Relaxed structures: Fm-3m ZrC(100) on C2/m TaAs2(20-1)

4 cells of ZrC(100) on 2 of TaAs2(20-1), with [011] along [010]; the film is strained by +2.4% and +2.2% in the plane and −0.8% along its normal. The learned potential PET-MAD placed the film on the substrate, for up to three pairs of terminations. DFT then relaxed up to 6 Å on each side of the interface, with the rest of the substrate held and the rest of the film rigid, and the same atoms of each slab alone.

The interface (24 As, 20 C, 12 Ta and 20 Zr atoms), relaxed in r2SCAN+rVV10:
76
Lattice="3.4061 0 0 0 13.6029 0 0 0 38.4" pbc="T T F"
As 0.001 6.137 7.559
As 1.704 12.938 7.559
As 0.001 2.377 7.763
As 1.704 9.179 7.763
Ta 1.7 4.26 8.445
Ta 3.403 11.062 8.445
Ta 3.406 0.27 9.478
Ta 1.703 7.072 9.478
As 1.701 2.209 10.081
As 3.404 9.011 10.081
As 0.001 5.11 10.342
As 1.704 11.911 10.342
As 0 0.003 12.204
As 1.703 6.805 12.204
As 1.703 2.894 12.424
As 0 9.696 12.424
Ta 0 4.845 13.024
Ta 1.703 11.646 13.024
Ta 1.703 0.843 14.127
Ta 0 7.644 14.127
As 0 2.794 14.727
As 1.703 9.595 14.727
As 1.714 5.7 14.96
As 3.395 12.501 14.96
As 1.628 0.518 16.792
As 0.073 7.319 16.792
As 3.391 3.524 17.049
As 1.716 10.326 17.049
Ta 1.731 5.397 17.745
Ta 3.376 12.198 17.744
Ta 3.228 1.448 18.595
Ta 1.877 8.249 18.594
As 1.48 3.217 19.616
As 0.2 6.511 19.643
As 0.219 10.018 19.616
As 1.5 13.312 19.642
C 0.92 3.17 21.632
C 0.795 6.514 21.63
C 0.773 9.971 21.632
C 0.898 13.315 21.63
Zr 2.598 1.468 21.677
Zr 2.545 4.854 21.741
Zr 2.501 8.27 21.676
Zr 2.554 11.655 21.741
C 2.586 1.454 23.912
C 2.553 4.855 23.92
C 2.513 8.256 23.912
C 2.546 11.656 23.92
Zr 0.874 3.143 23.962
Zr 0.82 6.562 23.959
Zr 0.819 9.944 23.962
Zr 0.873 13.363 23.959
Zr 2.55 1.451 26.273
C 0.846 3.152 26.273
Zr 2.55 4.852 26.273
C 0.846 6.552 26.273
Zr 2.55 8.253 26.273
C 0.846 9.953 26.273
Zr 2.55 11.653 26.273
C 0.846 13.354 26.273
C 2.546 1.449 28.61
Zr 0.846 3.153 28.576
C 2.546 4.85 28.61
Zr 0.846 6.554 28.576
C 2.546 8.25 28.61
Zr 0.846 9.955 28.576
C 2.546 11.651 28.61
Zr 0.846 13.355 28.576
Zr 2.546 1.45 30.841
Zr 2.546 4.851 30.841
Zr 2.546 8.252 30.841
Zr 2.546 11.653 30.841
C 0.846 3.148 30.909
C 0.846 6.548 30.909
C 0.846 9.949 30.909
C 0.846 13.35 30.909

The strained slab of Fm-3m ZrC(100) alone (20 C and 20 Zr atoms), relaxed in r2SCAN+rVV10:
40
Lattice="3.4061 0 0 0 13.6029 0 0 0 22.4" pbc="T T F"
Zr 2.545 1.467 6.627
C 0.844 3.165 6.574
Zr 2.545 4.868 6.627
C 0.844 6.565 6.574
Zr 2.545 8.269 6.627
C 0.844 9.966 6.574
Zr 2.545 11.67 6.627
C 0.844 13.367 6.574
C 2.546 1.467 8.853
Zr 0.843 3.168 8.879
C 2.546 4.867 8.853
Zr 0.843 6.569 8.879
C 2.546 8.268 8.853
Zr 0.843 9.969 8.879
C 2.546 11.669 8.853
Zr 0.843 13.37 8.879
Zr 2.546 1.468 11.201
C 0.843 3.168 11.201
Zr 2.546 4.868 11.201
C 0.843 6.569 11.201
Zr 2.546 8.269 11.201
C 0.843 9.969 11.201
Zr 2.546 11.67 11.201
C 0.843 13.37 11.201
C 2.543 1.465 13.539
Zr 0.843 3.17 13.504
C 2.543 4.866 13.539
Zr 0.843 6.57 13.504
C 2.543 8.267 13.539
Zr 0.843 9.971 13.504
C 2.543 11.667 13.539
Zr 0.843 13.372 13.504
Zr 2.543 1.467 15.769
C 0.843 3.164 15.837
Zr 2.543 4.868 15.769
C 0.843 6.565 15.837
Zr 2.543 8.268 15.769
C 0.843 9.965 15.837
Zr 2.543 11.669 15.769
C 0.843 13.366 15.837
